Relaxed structures from a DFT study of a Si dangling bond (backed by three O) near the interface of SiO2 on Si(111)

They can include metastable forms and reference structures, such as a clean host or a free molecule. Learned potentials proposed many of the starting structures, and made any amorphous part.

A periodic cell (H5O85Si182, charge +1), relaxed in r2SCAN:
272
Lattice="11.5491 0 0 0 13.3358 0 -0.2515 0.7446 30.4363" pbc="T T T"
Si 7.605 0.201 0.644
Si 9.525 3.634 0.567
Si 11.418 0.294 0.743
Si 1.945 3.441 0.719
Si 0.027 6.903 0.725
Si 3.75 6.938 0.733
Si 1.841 10.278 0.714
Si 5.602 10.333 0.683
Si 9.578 10.255 0.657
Si 3.769 0.378 0.77
Si 5.666 3.602 0.796
Si 7.61 6.862 0.838
Si 7.582 9.171 1.347
Si 7.634 2.463 1.387
Si 1.837 12.52 1.438
Si 11.445 2.524 1.451
Si 1.892 5.713 1.467
Si 9.603 5.816 1.478
Si 11.482 9.137 1.481
Si 3.745 9.158 1.515
Si 5.665 12.522 1.497
Si 9.524 12.462 1.482
Si 5.654 5.818 1.568
Si 3.813 2.497 1.727
Si 7.637 2.473 3.781
Si 11.464 2.502 3.828
Si 1.868 5.772 3.837
Si 9.58 5.807 3.836
Si 11.47 9.143 3.834
Si 7.611 9.161 3.752
Si 1.839 12.499 3.815
Si 9.538 12.477 3.838
Si 5.679 5.821 3.902
Si 3.768 9.155 3.861
Si 5.684 12.499 3.855
Si 3.784 2.487 4.023
Si 9.545 1.37 4.609
Si 7.634 4.699 4.595
Si 11.483 4.703 4.649
Si 1.844 8.014 4.604
Si 9.528 8.044 4.593
Si 5.704 8.058 4.626
Si 3.754 11.384 4.633
Si 7.609 11.363 4.606
Si 11.469 11.371 4.611
Si 1.819 1.366 4.657
Si 5.734 1.368 4.668
Si 3.772 4.718 4.717
Si 1.831 1.362 7.017
Si 5.723 1.364 7.014
Si 9.548 1.369 6.974
Si 3.777 4.712 7.047
Si 7.637 4.707 6.958
Si 11.483 4.706 6.998
Si 1.851 8.026 6.962
Si 9.541 8.041 6.968
Si 5.709 8.053 6.985
Si 3.766 11.379 6.995
Si 7.624 11.362 6.971
Si 11.47 11.371 6.971
Si 7.637 0.241 7.775
Si 11.453 0.247 7.788
Si 3.776 0.264 7.789
Si 1.845 3.59 7.792
Si 5.721 3.596 7.766
Si 9.549 3.594 7.754
Si 3.778 6.942 7.777
Si 7.622 6.927 7.771
Si 11.473 6.934 7.761
Si 1.835 10.248 7.753
Si 5.697 10.27 7.776
Si 9.548 10.26 7.77
Si 1.853 3.594 10.141
Si 5.732 3.596 10.112
Si 9.554 3.6 10.105
Si -0.059 6.934 10.123
Si 3.783 6.932 10.126
Si 7.625 6.931 10.14
Si 1.833 10.241 10.11
Si 5.704 10.268 10.136
Si 9.556 10.264 10.139
Si 7.632 13.576 10.128
Si 11.453 13.581 10.149
Si 3.78 0.264 10.157
Si -0.087 2.482 10.894
Si 3.8 2.513 10.897
Si 7.647 2.465 10.89
Si 1.864 5.818 10.923
Si 5.694 5.806 10.919
Si 9.565 5.826 10.89
Si 3.767 9.154 10.89
Si 7.633 9.161 10.925
Si 1.839 12.458 10.889
Si 5.707 12.481 10.943
Si -0.086 9.14 10.952
Si 9.528 12.475 10.968
Si -0.077 2.484 13.238
Si 3.819 2.54 13.245
Si 7.666 2.461 13.239
Si 9.586 5.83 13.238
Si 3.765 9.152 13.232
Si 1.835 12.442 13.237
Si 1.882 5.818 13.29
Si 5.692 5.795 13.282
Si -0.094 9.13 13.332
Si 7.642 9.165 13.29
Si 5.708 12.481 13.312
Si 9.507 12.483 13.345
Si 1.889 1.368 13.855
Si 7.668 4.693 13.944
Si 5.719 1.4 14.025
Si -0.052 4.702 14.033
Si 5.698 8.042 13.965
Si 3.767 11.355 14.041
Si 9.574 1.386 14.119
Si 1.869 8.037 14.075
Si 9.514 8.01 14.139
Si -0.115 11.369 14.075
Si 3.772 4.726 14.196
Si 7.593 11.351 14.202
Si 1.931 1.345 16.14
Si 7.7 4.659 16.259
Si 5.695 8.041 16.284
Si 5.719 1.411 16.367
Si -0.017 4.713 16.382
Si 1.886 8.044 16.436
Si 3.739 11.342 16.392
Si 11.38 11.361 16.433
Si 9.605 1.409 16.511
Si 9.479 7.944 16.536
Si 3.778 4.731 16.648
Si 7.555 11.328 16.63
Si 3.805 13.584 17.042
Si 1.765 10.283 17.137
Si 0.062 13.62 17.068
Si 1.815 3.454 17.162
Si 5.809 3.636 17.166
Si 7.454 6.789 17.172
Si -0.038 6.928 17.182
Si 7.611 13.644 17.174
Si 9.62 3.677 17.251
Si 3.855 7.048 17.328
Si 5.558 10.156 17.292
Si 9.505 10.16 17.319
H 3.77 13.618 18.521
O 1.514 3.001 18.746
O 6.931 6.461 18.732
O 0.516 13.79 18.661
O 7.432 0.539 18.805
O 6.164 3.857 18.777
O 1.627 10.344 18.776
O 9.741 3.901 18.898
O 4.138 7.439 18.938
O 5.239 9.857 18.911
O 9.6 9.941 18.974
Si 1.178 1.635 19.545
Si 0.16 6.829 19.509
Si 6.578 5.159 19.658
H 1.202 5.851 19.903
Si 4.533 8.731 19.869
O 10.248 6.281 20.062
O 0.588 8.293 20.132
O 7.978 11.65 20.059
Si 8.038 13.257 20.147
Si 9.531 4.823 20.224
Si 1.605 9.564 20.181
O 2.526 1.079 20.255
Si 8.915 10.371 20.369
O 9.555 13.754 20.357
O 7.937 4.889 20.495
O 3.135 9.193 20.548
O 0.128 1.911 20.742
O 5.313 5.361 20.668
O 8.008 9.223 21.05
O 5.53 8.503 21.154
O 1.11 10.62 21.307
Si 10.636 0.897 21.444
O 7.216 13.749 21.416
O 4.784 1.396 21.518
O 10.172 4.169 21.546
O 10.033 10.756 21.463
Si 3.188 1.472 21.655
Si 6.726 9.171 22.038
Si -0.133 11.309 22.043
O -0.132 12.924 21.991
O 2.72 2.959 22.109
Si 5.187 5.522 22.269
Si 6.049 0.888 22.374
O 1.391 6.878 22.588
O 6.362 10.666 22.565
O 9.991 1.773 22.66
O 6.631 6.112 22.67
O 3.935 6.459 22.736
O 2.687 13.772 22.83
Si 10.43 3.335 22.885
H 0.559 7.177 22.96
O 5.097 4.125 23.089
O 6.631 2.043 23.324
O 0.424 3.338 23.294
O 5.579 13.015 23.32
Si 1.998 3.394 23.496
O 7.089 8.433 23.457
Si 2.555 6.362 23.59
O -0.046 10.916 23.617
Si 6.088 11.59 23.852
O 2.418 4.823 24.036
Si 7.013 6.913 24.003
Si 6.001 3.281 24.124
O 9.704 4.024 24.142
Si 2.412 0.741 24.383
O 2.426 2.316 24.642
O 8.419 6.35 24.615
O 7.219 4.078 24.791
O 4.871 11.031 24.764
O 7.377 11.782 24.832
O 0.848 13.632 24.754
Si 0.774 10.539 24.925
O 2.328 10.918 24.902
O 5.784 6.628 25.047
O 2.407 7.138 25.017
Si 8.636 4.788 25.052
O 5.057 2.79 25.342
O 0.619 9.003 25.274
O 3.367 13.24 25.366
Si 3.616 11.639 25.557
Si 0.083 13.06 25.983
Si 1.504 7.915 26.1
O 0.118 11.505 26.133
Si 7.567 11.996 26.431
O 9.062 4.689 26.611
Si 5.722 6.251 26.628
O 7.561 13.563 26.816
Si 5.082 3.215 26.904
O 8.982 11.321 26.864
O 5.76 4.682 27.002
O 0.361 7.131 26.955
O 10.9 13.977 26.997
O 3.786 11.412 27.146
O 7.048 6.975 27.155
O 2.496 8.611 27.173
O 6.386 11.279 27.236
O 4.36 6.789 27.279
O 3.605 3.248 27.54
O 5.914 2.111 27.727
O 8.487 2.429 27.8
O 10.91 3.204 27.779
O 10.639 9.379 27.758
O 1.519 1.735 27.891
Si 9.38 3.758 27.891
Si 7.312 1.352 27.957
Si 3.782 8.089 28.021
O 4.936 9.215 27.997
Si 5.053 10.822 27.992
Si -0.072 1.746 28.118
O 9.479 7.057 28.078
Si 10.917 7.792 28.067
Si 9.308 10.268 28.061
O 8.063 9.235 28.168
Si 7.973 7.622 28.272
Si 2.678 2.594 28.676
O 9.201 4.463 29.333
O 9.457 11.094 29.436
O 7.338 14.051 29.435
O 11.036 1.126 29.515
O 1.949 3.76 29.549
O 0.022 7.632 29.523
O 3.379 7.716 29.521
O 5.083 11.349 29.501
O 3.485 1.522 29.585
H 5.255 4.362 29.748
O 7.282 7.251 29.663
H 1.607 10.985 29.655

A periodic cell (H5O85Si182, charge +1), relaxed in r2SCAN:
272
Lattice="11.5491 0 0 0 13.3358 0 -0.2515 0.7446 30.4363" pbc="T T T"
Si 7.602 0.196 0.65
Si 9.567 3.591 0.556
Si 9.612 10.279 0.628
Si 0.023 6.905 0.71
Si 3.746 6.915 0.735
Si 1.861 10.286 0.705
Si 5.616 10.35 0.662
Si 11.472 0.303 0.753
Si 3.81 0.412 0.835
Si 1.959 3.48 0.823
Si 5.677 3.602 0.834
Si 7.606 6.845 0.812
Si 7.606 9.173 1.293
Si 7.651 2.458 1.386
Si 9.605 5.797 1.444
Si 11.468 2.518 1.5
Si 1.881 5.743 1.516
Si 11.497 9.143 1.466
Si 3.764 9.152 1.48
Si 1.876 12.523 1.451
Si 5.684 12.518 1.535
Si 9.55 12.482 1.459
Si 5.658 5.821 1.582
Si 3.831 2.518 1.806
Si 7.623 9.164 3.714
Si 7.65 2.471 3.783
Si 9.583 5.803 3.81
Si 11.479 9.147 3.821
Si 3.78 9.153 3.838
Si 1.859 12.499 3.823
Si 9.551 12.484 3.821
Si 11.473 2.5 3.862
Si 1.865 5.788 3.872
Si 5.686 5.827 3.911
Si 5.696 12.495 3.881
Si 3.799 2.496 4.085
Si 9.551 1.368 4.621
Si 7.643 4.699 4.588
Si 1.852 8.031 4.608
Si 9.534 8.043 4.567
Si 5.719 8.067 4.612
Si 3.765 11.375 4.638
Si 7.629 11.359 4.597
Si 11.478 11.375 4.601
Si 1.829 1.363 4.676
Si 5.751 1.367 4.687
Si 3.778 4.735 4.737
Si 11.479 4.709 4.657
Si 9.543 8.042 6.947
Si 1.832 1.358 7.027
Si 5.731 1.362 7.028
Si 9.549 1.371 6.983
Si 7.641 4.709 6.951
Si 11.479 4.713 7.001
Si 1.854 8.037 6.964
Si 5.716 8.058 6.974
Si 3.769 11.373 6.998
Si 7.633 11.36 6.963
Si 11.471 11.373 6.962
Si 3.781 4.724 7.058
Si 7.643 0.236 7.779
Si 11.452 0.244 7.791
Si 3.777 0.26 7.788
Si 1.845 3.594 7.782
Si 5.726 3.6 7.762
Si 9.549 3.599 7.757
Si 7.627 6.93 7.761
Si 11.472 6.943 7.755
Si 3.783 6.954 7.775
Si 1.833 10.254 7.756
Si 5.705 10.271 7.771
Si 9.553 10.257 7.761
Si 1.848 3.596 10.123
Si 5.731 3.599 10.104
Si 9.551 3.609 10.107
Si -0.066 6.943 10.117
Si 3.781 6.939 10.121
Si 7.627 6.934 10.131
Si 1.823 10.244 10.111
Si 5.704 10.267 10.129
Si 9.553 10.262 10.129
Si 7.631 13.575 10.129
Si 11.447 13.579 10.149
Si 3.771 0.26 10.152
Si -0.09 2.485 10.877
Si 3.795 2.514 10.874
Si 7.645 2.467 10.881
Si 1.857 5.819 10.901
Si 5.694 5.81 10.905
Si 9.564 5.836 10.9
Si 3.761 9.16 10.881
Si 7.632 9.16 10.921
Si 1.83 12.456 10.896
Si 5.7 12.48 10.929
Si 11.453 9.144 10.957
Si 9.524 12.47 10.964
Si -0.081 2.488 13.216
Si 3.808 2.54 13.216
Si 7.661 2.465 13.225
Si 3.751 9.155 13.22
Si 1.815 12.436 13.245
Si 1.868 5.814 13.261
Si 5.689 5.799 13.264
Si 9.582 5.846 13.256
Si 11.435 9.135 13.339
Si 7.633 9.165 13.286
Si 5.689 12.483 13.29
Si 9.495 12.478 13.338
Si 1.881 1.368 13.832
Si 7.663 4.697 13.933
Si 5.683 8.046 13.946
Si 5.707 1.402 13.99
Si -0.056 4.697 14.031
Si 1.853 8.028 14.044
Si 3.756 11.354 14.037
Si 9.575 1.385 14.087
Si 11.41 11.367 14.102
Si 3.763 4.728 14.153
Si 9.499 8.028 14.18
Si 7.567 11.356 14.178
Si 1.926 1.34 16.114
Si 7.696 4.658 16.247
Si 5.706 1.408 16.323
Si 5.673 8.039 16.261
Si -0.019 4.695 16.384
Si 1.863 8.021 16.395
Si 3.714 11.333 16.388
Si 9.616 1.401 16.467
Si 11.336 11.355 16.474
Si 3.772 4.73 16.588
Si 9.454 7.977 16.601
Si 7.494 11.339 16.595
Si 3.797 13.582 17.018
Si 1.841 3.443 17.144
Si 5.789 3.63 17.115
Si 1.739 10.253 17.092
Si 0.069 13.62 17.064
Si 7.613 13.657 17.109
Si 9.611 3.655 17.229
Si 7.426 6.79 17.158
Si -0.056 6.915 17.172
Si 3.831 7.033 17.29
Si 5.522 10.135 17.302
Si 9.405 10.216 17.388
H 3.766 13.646 18.497
O 0.548 0.476 18.648
O 7.477 0.626 18.725
O 1.657 2.971 18.742
O 6.095 3.847 18.734
O 6.847 6.464 18.698
O 1.658 10.242 18.729
O 9.733 3.85 18.88
O 4.092 7.393 18.908
O 5.23 9.795 18.922
O 9.299 10.161 19.053
Si 1.257 1.622 19.538
Si 0.151 6.769 19.491
Si 6.519 5.146 19.609
H 1.181 5.779 19.886
Si 4.514 8.656 19.866
O 10.233 6.232 20.038
O 0.58 8.227 20.125
Si 1.604 9.493 20.144
Si 8.078 13.573 20.145
Si 9.483 4.788 20.188
O 9.649 0.556 20.257
O 2.54 0.976 20.301
O 7.892 4.884 20.409
O 7.884 11.988 20.376
Si 8.735 10.618 20.499
O 3.124 9.132 20.555
O 0.229 1.963 20.737
O 5.283 5.331 20.654
O 5.5 8.364 21.148
O 7.757 9.564 21.212
O 1.077 10.592 21.198
O 7.356 1.158 21.252
Si 10.727 0.924 21.389
O 4.774 1.283 21.543
O 10.028 4.134 21.544
O 9.987 10.798 21.498
Si 3.196 1.369 21.702
O -0.065 12.908 21.859
Si -0.123 11.297 21.978
O 2.733 2.849 22.161
Si 6.543 9.103 22.163
Si 6.157 0.925 22.279
Si 5.226 5.425 22.26
O 10.109 1.744 22.647
O 1.479 6.791 22.603
O 6.687 5.954 22.671
O 6.149 12.718 22.674
O 4.017 6.388 22.786
Si 10.425 3.329 22.861
O 2.694 13.672 22.919
O 5.147 3.981 23.001
H 0.633 7.072 22.956
O 5.777 10.27 23.007
O 0.432 3.568 23.144
O 7.19 8.272 23.415
Si 1.968 3.403 23.477
O 0.082 10.862 23.527
O 6.346 1.765 23.631
Si 2.631 6.294 23.626
Si 5.992 11.636 23.823
Si 7.064 6.777 23.991
O 2.539 4.749 24.071
Si 5.907 3.205 24.193
O 9.712 3.887 24.182
Si 1.961 0.739 24.277
O 0.394 13.66 24.488
O 2.166 2.268 24.641
O 8.435 6.197 24.648
O 4.682 12.028 24.728
O 7.218 3.909 24.787
Si 0.857 10.405 24.832
O 2.471 10.668 24.824
O 7.268 11.688 24.825
O 5.815 6.535 25.026
Si 8.626 4.634 25.083
O 2.441 7.046 25.057
O 0.628 8.875 25.177
O 4.886 3.012 25.43
Si 3.4 11.721 25.611
O 2.372 13.113 25.652
Si 0.512 12.957 25.94
O 0.315 11.392 26.036
Si 1.482 7.83 26.088
Si 7.5 11.905 26.419
O 9.042 4.547 26.641
Si 5.773 6.307 26.632
O 8.926 11.254 26.844
O 7.443 13.46 26.843
O 0.317 7.074 26.935
Si 5.139 3.355 26.993
O 5.934 4.765 27.092
O 7.031 7.184 27.094
O 3.726 11.439 27.15
O -0.177 13.757 27.093
O 4.38 6.805 27.247
O 2.435 8.545 27.187
O 6.309 11.129 27.164
O 5.967 2.155 27.667
O 10.964 3.048 27.66
O 3.728 3.479 27.738
O 10.632 9.349 27.724
O 8.56 2.258 27.829
Si 9.448 3.594 27.882
Si 7.293 1.291 27.958
O 1.704 1.864 27.962
Si 3.723 8.038 28.04
Si 4.992 10.818 28.005
Si 0.122 1.676 28.111
O 9.449 7.039 28.078
Si 10.895 7.762 28.053
O 4.804 9.229 28.092
Si 9.336 10.275 28.074
Si 7.965 7.65 28.295
O 8.098 9.261 28.34
Si 2.783 2.735 28.798
O 9.318 4.321 29.321
O 9.552 11.149 29.411
O 7.241 14.02 29.448
O 11.169 1.159 29.534
O 0.014 7.617 29.506
O 3.336 7.594 29.525
O 5.088 11.421 29.482
O 7.241 7.182 29.643
H 1.618 11.01 29.645
O 3.6 1.643 29.676
O 1.985 3.859 29.654
H 5.24 4.36 29.793

A periodic cell (H5O85Si182, charge +1), relaxed in r2SCAN:
272
Lattice="11.5491 0 0 0 13.3358 0 -0.2515 0.7446 30.4363" pbc="T T T"
Si 7.583 0.142 0.649
Si 1.902 3.246 0.561
Si 9.502 3.614 0.588
Si 9.497 10.142 0.649
Si 3.716 0.212 0.719
Si 5.662 3.542 0.734
Si 0.032 6.825 0.671
Si 3.754 6.9 0.708
Si 1.809 10.209 0.711
Si 5.59 10.264 0.687
Si 11.355 0.206 0.79
Si 7.63 6.851 0.838
Si 1.899 5.586 1.337
Si 7.619 2.409 1.379
Si 11.409 2.451 1.433
Si 7.537 9.115 1.444
Si 11.448 9.059 1.442
Si 5.666 5.764 1.509
Si 9.603 5.782 1.492
Si 3.718 9.107 1.527
Si 1.784 12.435 1.473
Si 5.643 12.446 1.496
Si 9.473 12.355 1.491
Si 3.798 2.384 1.584
Si 1.867 5.701 3.745
Si 7.624 2.431 3.771
Si 11.454 2.457 3.815
Si 9.575 5.771 3.844
Si 7.587 9.118 3.817
Si 11.451 9.089 3.807
Si 1.814 12.443 3.839
Si 9.515 12.415 3.846
Si 3.766 2.426 3.915
Si 5.68 5.774 3.857
Si 3.754 9.114 3.868
Si 5.664 12.453 3.856
Si 1.813 1.326 4.636
Si 5.71 1.331 4.639
Si 9.533 1.321 4.594
Si 3.767 4.657 4.649
Si 7.627 4.658 4.585
Si 11.488 4.664 4.626
Si 1.827 7.948 4.562
Si 5.68 8 4.637
Si 9.521 8.003 4.611
Si 3.739 11.34 4.647
Si 7.585 11.326 4.637
Si 11.447 11.31 4.617
Si 7.632 4.676 6.95
Si 1.842 7.979 6.936
Si 1.831 1.335 7.003
Si 5.708 1.337 6.995
Si 9.543 1.337 6.965
Si 3.774 4.671 6.998
Si 11.487 4.677 6.983
Si 5.696 8.01 6.994
Si 9.54 8.01 6.982
Si 3.758 11.344 7.007
Si 7.612 11.335 6.995
Si 11.46 11.33 6.977
Si 9.55 3.567 7.743
Si 1.828 10.202 7.749
Si 3.77 0.236 7.789
Si 7.625 0.221 7.775
Si 11.451 0.216 7.776
Si 1.848 3.564 7.782
Si 5.715 3.568 7.752
Si 3.765 6.896 7.764
Si 7.617 6.894 7.774
Si 11.472 6.901 7.767
Si 5.687 10.233 7.788
Si 9.541 10.23 7.787
Si 1.859 3.583 10.136
Si 5.732 3.581 10.104
Si 9.559 3.587 10.1
Si -0.056 6.916 10.134
Si 3.78 6.907 10.122
Si 7.627 6.912 10.144
Si 1.833 10.214 10.113
Si 5.703 10.246 10.149
Si 7.63 13.565 10.133
Si 11.457 13.563 10.142
Si 9.557 10.245 10.156
Si 3.78 13.583 10.16
Si -0.081 2.468 10.885
Si 3.804 2.5 10.896
Si 7.651 2.457 10.892
Si 1.867 5.804 10.939
Si 5.695 5.79 10.921
Si 9.566 5.812 10.902
Si 3.767 9.13 10.9
Si 7.634 9.14 10.938
Si 1.84 12.437 10.888
Si -0.084 9.122 10.972
Si 5.708 12.465 10.953
Si 9.531 12.463 10.972
Si -0.064 2.486 13.231
Si 3.829 2.541 13.244
Si 7.677 2.463 13.245
Si 3.772 9.145 13.248
Si 1.841 12.435 13.24
Si 1.891 5.824 13.31
Si 5.701 5.793 13.288
Si 9.591 5.834 13.258
Si 7.65 9.155 13.305
Si 5.715 12.477 13.327
Si -0.087 9.126 13.359
Si 9.518 12.482 13.353
Si 1.9 1.366 13.848
Si 5.728 1.404 14.028
Si -0.044 4.702 14.038
Si 7.674 4.694 13.964
Si 5.706 8.037 13.988
Si 9.592 1.39 14.12
Si 1.88 8.044 14.115
Si -0.105 11.368 14.097
Si 3.771 11.352 14.056
Si 3.786 4.728 14.205
Si 9.521 8.014 14.179
Si 7.607 11.344 14.209
Si 1.956 1.362 16.133
Si 7.715 4.675 16.285
Si 5.713 8.052 16.313
Si 5.74 1.427 16.37
Si 0.001 4.726 16.386
Si 3.746 11.355 16.413
Si 9.637 1.427 16.512
Si 1.903 8.075 16.487
Si 11.399 11.382 16.461
Si 9.495 7.967 16.592
Si 7.58 11.327 16.637
Si 3.806 4.754 16.656
Si 3.825 13.602 17.045
Si 1.847 3.478 17.147
Si 0.098 13.645 17.084
Si 7.643 13.647 17.138
Si 5.827 3.649 17.196
Si 7.467 6.799 17.218
Si -0.017 6.936 17.202
Si 1.774 10.319 17.209
Si 9.642 3.694 17.266
Si 5.574 10.176 17.305
Si 3.875 7.071 17.369
Si 9.534 10.191 17.386
H 3.774 13.648 18.525
O 0.585 0.491 18.666
O 1.566 3.041 18.733
O 7.472 0.53 18.765
O 6.159 3.868 18.814
O 6.938 6.457 18.775
O 1.619 10.428 18.849
O 9.764 3.93 18.91
O 5.249 9.889 18.922
O 4.172 7.461 18.978
O 9.654 10.033 19.047
Si 1.23 1.685 19.548
Si 0.161 6.872 19.53
Si 6.591 5.156 19.709
Si 4.549 8.772 19.898
H 1.197 5.905 19.969
O 10.238 6.327 20.058
O 0.572 8.352 20.119
Si 8.09 13.311 20.126
Si 9.556 4.853 20.238
Si 1.602 9.611 20.243
O 8.017 11.705 20.152
O 2.573 1.157 20.288
O 9.615 13.792 20.303
O 7.963 4.883 20.526
Si 8.975 10.439 20.459
O 3.143 9.229 20.56
O 0.156 1.987 20.714
O 5.347 5.345 20.752
O 8.058 9.271 21.098
O 5.561 8.576 21.178
O 7.257 0.58 21.332
Si 10.677 0.95 21.406
O 1.112 10.602 21.435
O 4.821 1.571 21.547
O 10.244 4.231 21.551
O 10.067 10.816 21.59
Si 3.221 1.629 21.673
O -0.053 12.998 21.933
O 2.71 3.132 22.046
Si 6.76 9.236 22.068
Si -0.09 11.399 22.155
Si 6.128 1.045 22.329
Si 5.21 5.564 22.347
O 1.518 7.264 22.498
O 9.984 1.812 22.602
O 6.42 10.741 22.586
O 6.672 6.121 22.738
O 3.993 6.564 22.768
H 0.692 7.615 22.836
O 2.744 0.633 22.889
Si 10.439 3.355 22.879
O 6.758 2.225 23.223
O 0.422 3.305 23.341
O 5.059 4.218 23.257
O 5.716 13.157 23.282
Si 1.992 3.564 23.442
Si 2.56 6.596 23.538
O 7.105 8.474 23.482
O 0.013 11.21 23.771
Si 6.192 11.727 23.836
O 2.226 5.066 23.895
O 9.656 4.045 24.104
Si 7.041 6.964 24.052
Si 6.054 3.316 24.161
Si 2.538 0.994 24.444
O 2.605 2.594 24.601
O 8.442 6.394 24.677
O 2.465 11.15 24.833
O 4.984 11.223 24.781
O 7.482 11.893 24.814
O 1.012 0.643 24.944
O 7.202 4.141 24.926
O 2.409 7.361 24.971
Si 8.656 4.82 25.078
O 5.819 6.714 25.108
Si 0.898 10.881 25.066
O 5.192 2.573 25.315
O 0.694 9.334 25.399
O 3.515 13.466 25.405
Si 3.727 11.848 25.551
Si 1.529 8.129 26.087
Si 0.479 13.465 26.339
O 0.528 11.871 26.363
Si 7.653 12.09 26.415
O 9.157 4.672 26.612
Si 5.637 6.184 26.633
Si 4.989 3.051 26.844
O 7.6 13.659 26.804
O 10.661 0.724 26.924
O 5.367 4.614 26.89
O 0.39 7.261 26.866
O 9.047 11.385 26.861
O 3.879 11.562 27.139
O 2.524 8.736 27.207
O 6.475 11.382 27.25
O 7.027 6.609 27.313
O 4.337 6.857 27.274
O 3.473 2.798 27.377
O 1.295 1.294 27.695
O 8.033 9.13 27.75
O 5.926 2.159 27.801
O 10.629 9.408 27.796
O 8.508 2.473 27.914
O 10.93 3.219 27.928
Si 9.397 3.811 27.945
O 5 9.287 27.887
Si 7.327 1.385 27.988
O 9.509 7.035 27.979
Si 10.925 7.816 28.012
Si 3.825 8.189 27.997
Si 9.23 10.218 27.968
Si 5.128 10.894 27.956
Si 11.217 1.666 28.143
Si 7.987 7.561 28.164
Si 2.566 2.184 28.538
O 1.808 3.328 29.411
O 9.185 4.551 29.36
O 9.185 10.899 29.431
O 7.339 14.021 29.437
O 3.326 1.127 29.477
O 0.012 7.576 29.469
O 3.459 7.833 29.51
O 5.136 11.309 29.505
O 10.956 1.014 29.554
O 7.406 7.467 29.644
H 5.306 4.317 29.68
H 1.603 10.953 29.652
